Relaxed structures: Nb6RuAu

In Nb6RuAu, every Ru atom was replaced by Ni or Rh. Each began in the structure of Nb6RuAu, and the atoms and the lattice relaxed within its symmetry.

Nb6RuAu (Pm-3), relaxed in BLYP (VASP):
{"group": "Pm-3", "cell": {"a": 5.267}, "sites": [["Au", "1b", 0.5, 0.5, 0.5], ["Nb", "6f", 0, 0.5, 0.2445], ["Ru", "1a", 0, 0, 0]]}

Nb6RuAu (Pm-3), relaxed in mBEEF (VASP):
{"group": "Pm-3", "cell": {"a": 5.138}, "sites": [["Au", "1b", 0.5, 0.5, 0.5], ["Nb", "6f", 0, 0.5, 0.2449], ["Ru", "1a", 0, 0, 0]]}

Nb6RuAu (Pm-3), relaxed in rSCAN (GPAW):
{"group": "Pm-3", "cell": {"a": 5.173}, "sites": [["Au", "1b", 0.5, 0.5, 0.5], ["Nb", "6f", 0, 0.5, 0.2444], ["Ru", "1a", 0, 0, 0]]}

Nb6RuAu (Pm-3), relaxed in HSE03 (our DFT code):
{"group": "Pm-3", "cell": {"a": 5.158}, "sites": [["Au", "1b", 0.5, 0.5, 0.5], ["Nb", "6f", 0, 0.5, 0.2446], ["Ru", "1a", 0, 0, 0]]}

Nb6NiAu (Pm-3), relaxed in BLYP (VASP):
{"group": "Pm-3", "cell": {"a": 5.239}, "sites": [["Au", "1b", 0.5, 0.5, 0.5], ["Nb", "6f", 0, 0.5, 0.2436], ["Ni", "1a", 0, 0, 0]]}

Nb6NiAu (Pm-3), relaxed in rSCAN (GPAW):
{"group": "Pm-3", "cell": {"a": 5.142}, "sites": [["Au", "1b", 0.5, 0.5, 0.5], ["Nb", "6f", 0, 0.5, 0.2438], ["Ni", "1a", 0, 0, 0]]}

Nb6RhAu (Pm-3), relaxed in BLYP (VASP):
{"group": "Pm-3", "cell": {"a": 5.272}, "sites": [["Au", "1b", 0.5, 0.5, 0.5], ["Nb", "6f", 0, 0.5, 0.2449], ["Rh", "1a", 0, 0, 0]]}

Nb6RhAu (Pm-3), relaxed in mBEEF (VASP):
{"group": "Pm-3", "cell": {"a": 5.14}, "sites": [["Au", "1b", 0.5, 0.5, 0.5], ["Nb", "6f", 0, 0.5, 0.2455], ["Rh", "1a", 0, 0, 0]]}

Nb6RhAu (Pm-3), relaxed in rSCAN (GPAW):
{"group": "Pm-3", "cell": {"a": 5.178}, "sites": [["Au", "1b", 0.5, 0.5, 0.5], ["Nb", "6f", 0, 0.5, 0.2451], ["Rh", "1a", 0, 0, 0]]}

Nb6RhAu (Pm-3), relaxed in HSE03 (our DFT code):
{"group": "Pm-3", "cell": {"a": 5.164}, "sites": [["Au", "1b", 0.5, 0.5, 0.5], ["Nb", "6f", 0, 0.5, 0.246], ["Rh", "1a", 0, 0, 0]]}
